Relaxed structures: CdIn4P4Se

Shear strain was applied to CdIn4P4Se between [1-100] and [11-20]. The strain is the decrease of the right angle between them, in hundredths of a radian. Indices refer to the conventional cell of the ordered crystal (R3m). Only the atoms relaxed in the strained cells.

CdIn4P4Se (R3m), relaxed in HSE06 (our DFT code):
{"group": "R3m", "cell": {"a": 4.193, "c": 51.792}, "sites": [["Cd", "3a", 0, 0, 0], ["In", "3a", 0, 0, 0.2033], ["In", "3a", 0, 0, 0.4056], ["In", "3a", 0, 0, 0.6022], ["In", "3a", 0, 0, 0.8043], ["P", "3a", 0, 0, 0.1535], ["P", "3a", 0, 0, 0.5525], ["P", "3a", 0, 0, 0.7545], ["P", "3a", 0, 0, 0.9515], ["Se", "3a", 0, 0, 0.355]]}

CdIn4P4Se (R3m), relaxed in PBE0+SOC (our DFT code):
{"group": "R3m", "cell": {"a": 4.187, "c": 51.734}, "sites": [["Cd", "3a", 0, 0, 0], ["In", "3a", 0, 0, 0.1957], ["In", "3a", 0, 0, 0.3978], ["In", "3a", 0, 0, 0.5944], ["In", "3a", 0, 0, 0.7967], ["P", "3a", 0, 0, 0.0486], ["P", "3a", 0, 0, 0.2455], ["P", "3a", 0, 0, 0.4475], ["P", "3a", 0, 0, 0.8465], ["Se", "3a", 0, 0, 0.6449]]}

CdIn4P4Se (R3m), relaxed in vdW-DF (SIESTA):
{"group": "R3m", "cell": {"a": 4.313, "c": 53.218}, "sites": [["Cd", "3a", 0, 0, 0.9998], ["In", "3a", 0, 0, 0.2034], ["In", "3a", 0, 0, 0.4053], ["In", "3a", 0, 0, 0.6025], ["In", "3a", 0, 0, 0.8043], ["P", "3a", 0, 0, 0.1536], ["P", "3a", 0, 0, 0.5527], ["P", "3a", 0, 0, 0.7545], ["P", "3a", 0, 0, 0.9517], ["Se", "3a", 0, 0, 0.3545]]}

CdIn4P4Se (R3m), +1.2% shear strain between [1-100] and [11-20], relaxed in HSE06 (our DFT code):
10
Lattice="3.6438 2.1183 0 -3.6187 2.0747 0 1.1978 -2.0892 17.264" pbc="T T T"
P 0 -0.008 2.514
In -1.198 2.091 3.339
P -1.198 2.084 5.915
In 1.223 2.108 6.737
P 1.223 2.1 9.313
In 0 0.006 10.136
P 0 -0.001 12.713
In 2.421 0.023 13.522
Se 2.421 0.008 16.14
Cd 1.198 -2.084 17.262

CdIn4P4Se (R3m), +1.2% shear strain between [1-100] and [11-20], relaxed in PBEsol (our DFT code):
10
Lattice="3.6272 2.1086 0 -3.6021 2.0652 0 1.1924 -2.0797 17.1614" pbc="T T T"
P 0 -0.008 2.486
In -1.192 2.082 3.309
P -1.192 2.074 5.872
In 1.217 2.099 6.693
P 1.217 2.09 9.256
In 0 0.006 10.079
P 0 -0.002 12.643
In 2.41 0.023 13.451
Se 2.41 0.008 16.064
Cd 1.192 -2.074 17.156

CdIn4P4Se (R3m), +1.2% shear strain between [1-100] and [11-20], relaxed in r2SCAN (our DFT code):
10
Lattice="3.6455 2.1193 0 -3.6204 2.0757 0 1.1984 -2.0902 17.27" pbc="T T T"
Cd 0 0.006 0.001
P 0 -0.009 2.511
In -1.198 2.091 3.337
P -1.198 2.085 5.914
In 1.224 2.109 6.738
P 1.224 2.101 9.315
In 0 0.006 10.141
P 0 -0.001 12.719
In 2.422 0.023 13.529
Se 2.422 0.008 16.149

CdIn4P4Se (R3m), +1.2% shear strain between [1-100] and [11-20], relaxed in r2SCAN+D3(BJ)-ATM (our DFT code):
10
Lattice="3.6318 2.1113 0 -3.6068 2.0679 0 1.1939 -2.0824 17.2075" pbc="T T T"
Cd 0 0.006 0.002
P 0 -0.009 2.502
In -1.194 2.083 3.325
P -1.194 2.076 5.893
In 1.219 2.101 6.714
P 1.219 2.093 9.281
In 0 0.006 10.104
P 0 -0.001 12.673
In 2.413 0.024 13.479
Se 2.413 0.008 16.091

CdIn4P4Se (R3m), +1.2% shear strain between [1-100] and [11-20], relaxed in PBE0+SOC (our DFT code):
10
Lattice="3.6386 2.1152 0 -3.6135 2.0717 0 1.1961 -2.0862 17.2446" pbc="T T T"
Cd 0 0.006 -0.001
P 0 -0.008 2.512
In -1.196 2.087 3.336
P -1.196 2.081 5.909
In 1.221 2.105 6.729
P 1.221 2.097 9.302
In 0 0.006 10.124
P 0 -0.001 12.698
In 2.417 0.023 13.506
Se 2.417 0.008 16.12

CdIn4P4Se (R3m), +1.2% shear strain between [1-100] and [11-20], relaxed in vdW-DF (SIESTA):
10
Lattice="3.7482 2.179 0 -3.7224 2.1342 0 1.2322 -2.1491 17.7398" pbc="T T T"
Cd -0.001 0.004 0.009
P 0 -0.007 2.572
In -1.232 2.151 3.415
P -1.232 2.145 6.065
In 1.258 2.169 6.913
P 1.258 2.16 9.563
In 0 0.005 10.416
P 0.001 -0.001 13.067
In 2.491 0.023 13.909
Se 2.489 0.007 16.611

CdIn4P4Se (R3m), +2.4% shear strain between [1-100] and [11-20], relaxed in HSE06 (our DFT code):
10
Lattice="3.6564 2.1401 0 -3.6061 2.0529 0 1.1853 -2.082 17.264" pbc="T T T"
P 0 -0.016 2.514
In -1.185 2.085 3.339
P -1.185 2.071 5.915
In 1.235 2.119 6.737
P 1.236 2.103 9.313
In 0 0.011 10.136
P 0 -0.003 12.713
In 2.42 0.046 13.522
Se 2.421 0.017 16.139
Cd 1.185 -2.071 17.262

CdIn4P4Se (R3m), +2.4% shear strain between [1-100] and [11-20], relaxed in PBEsol (our DFT code):
10
Lattice="3.6397 2.1303 0 -3.5896 2.0436 0 1.1798 -2.0725 17.1614" pbc="T T T"
P 0 -0.016 2.486
In -1.18 2.076 3.309
P -1.18 2.061 5.872
In 1.23 2.11 6.693
P 1.23 2.094 9.256
In 0 0.012 10.079
P 0 -0.003 12.643
In 2.409 0.046 13.451
Se 2.41 0.015 16.064
Cd 1.18 -2.062 17.156

CdIn4P4Se (R3m), +2.4% shear strain between [1-100] and [11-20], relaxed in r2SCAN (our DFT code):
10
Lattice="3.6581 2.1411 0 -3.6078 2.0539 0 1.1858 -2.0829 17.27" pbc="T T T"
Cd 0 0.012 0.001
P 0 -0.017 2.511
In -1.186 2.085 3.337
P -1.186 2.072 5.914
In 1.236 2.12 6.738
P 1.236 2.104 9.315
In 0 0.012 10.141
P 0 -0.002 12.719
In 2.421 0.047 13.529
Se 2.422 0.016 16.149

CdIn4P4Se (R3m), +2.4% shear strain between [1-100] and [11-20], relaxed in r2SCAN+D3(BJ)-ATM (our DFT code):
10
Lattice="3.6444 2.133 0 -3.5942 2.0462 0 1.1814 -2.0751 17.2075" pbc="T T T"
Cd 0 0.012 0.002
P 0 -0.018 2.502
In -1.181 2.077 3.325
P -1.181 2.063 5.893
In 1.231 2.112 6.714
P 1.232 2.096 9.281
In 0 0.012 10.104
P 0 -0.002 12.672
In 2.412 0.047 13.479
Se 2.413 0.016 16.091

CdIn4P4Se (R3m), +2.4% shear strain between [1-100] and [11-20], relaxed in PBE0+SOC (our DFT code):
10
Lattice="3.6511 2.137 0 -3.6009 2.05 0 1.1836 -2.079 17.2446" pbc="T T T"
Cd 0 0.011 -0.001
P 0 -0.016 2.512
In -1.183 2.081 3.336
P -1.183 2.068 5.908
In 1.234 2.116 6.729
P 1.234 2.101 9.302
In 0 0.012 10.124
P 0 -0.003 12.698
In 2.417 0.046 13.506
Se 2.418 0.017 16.12

CdIn4P4Se (R3m), +2.4% shear strain between [1-100] and [11-20], relaxed in vdW-DF (SIESTA):
10
Lattice="3.7612 2.2014 0 -3.7094 2.1118 0 1.2192 -2.1416 17.7398" pbc="T T T"
Cd -0.002 0.009 0.009
P 0 -0.013 2.572
In -1.219 2.146 3.415
P -1.219 2.133 6.065
In 1.271 2.18 6.913
P 1.271 2.164 9.563
In 0 0.01 10.416
P 0.001 -0.002 13.067
In 2.491 0.046 13.909
Se 2.489 0.014 16.611

CdIn4P4Se (R3m), +3.6% shear strain between [1-100] and [11-20], relaxed in HSE06 (our DFT code):
10
Lattice="3.669 2.1619 0 -3.5935 2.0311 0 1.1727 -2.0747 17.264" pbc="T T T"
P 0.001 -0.024 2.514
In -1.173 2.079 3.339
P -1.172 2.058 5.915
In 1.248 2.13 6.737
P 1.248 2.107 9.313
In -0.001 0.017 10.136
P 0 -0.004 12.713
In 2.42 0.069 13.522
Se 2.421 0.025 16.139
Cd 1.173 -2.058 17.262

CdIn4P4Se (R3m), +3.6% shear strain between [1-100] and [11-20], relaxed in PBEsol (our DFT code):
10
Lattice="3.6522 2.152 0 -3.5771 2.0219 0 1.1673 -2.0652 17.1614" pbc="T T T"
P 0.001 -0.024 2.486
In -1.167 2.07 3.309
P -1.167 2.049 5.872
In 1.242 2.122 6.693
P 1.242 2.097 9.256
In -0.001 0.018 10.079
P -0.001 -0.005 12.643
In 2.409 0.069 13.451
Se 2.411 0.023 16.064
Cd 1.168 -2.049 17.156

CdIn4P4Se (R3m), +3.6% shear strain between [1-100] and [11-20], relaxed in r2SCAN (our DFT code):
10
Lattice="3.6707 2.1629 0 -3.5952 2.0321 0 1.1732 -2.0757 17.27" pbc="T T T"
Cd 0 0.017 0.001
P 0.001 -0.026 2.511
In -1.173 2.079 3.337
P -1.173 2.059 5.914
In 1.249 2.131 6.738
P 1.249 2.108 9.315
In 0 0.018 10.141
P -0.001 -0.003 12.719
In 2.421 0.07 13.529
Se 2.423 0.025 16.149

CdIn4P4Se (R3m), +3.6% shear strain between [1-100] and [11-20], relaxed in r2SCAN+D3(BJ)-ATM (our DFT code):
10
Lattice="3.6569 2.1547 0 -3.5817 2.0245 0 1.1688 -2.0679 17.2075" pbc="T T T"
Cd 0 0.018 0.002
P 0.001 -0.027 2.502
In -1.169 2.07 3.325
P -1.169 2.05 5.893
In 1.244 2.123 6.714
P 1.244 2.099 9.281
In -0.001 0.018 10.104
P -0.001 -0.003 12.672
In 2.412 0.071 13.479
Se 2.414 0.024 16.091

CdIn4P4Se (R3m), +3.6% shear strain between [1-100] and [11-20], relaxed in PBE0+SOC (our DFT code):
10
Lattice="3.6637 2.1588 0 -3.5883 2.0282 0 1.171 -2.0717 17.2446" pbc="T T T"
Cd 0 0.017 -0.001
P 0.001 -0.024 2.512
In -1.171 2.075 3.336
P -1.171 2.055 5.908
In 1.246 2.127 6.729
P 1.246 2.104 9.302
In 0 0.017 10.125
P 0 -0.004 12.698
In 2.416 0.069 13.506
Se 2.418 0.025 16.12

CdIn4P4Se (R3m), +3.6% shear strain between [1-100] and [11-20], relaxed in vdW-DF (SIESTA):
10
Lattice="3.7741 2.2238 0 -3.6965 2.0893 0 1.2063 -2.1342 17.7398" pbc="T T T"
Cd 0.001 0.01 0.009
P 0 -0.021 2.572
In -1.207 2.14 3.416
P -1.205 2.121 6.064
In 1.284 2.193 6.913
P 1.284 2.169 9.563
In -0.001 0.017 10.416
P -0.001 -0.001 13.067
In 2.488 0.071 13.909
Se 2.492 0.019 16.611
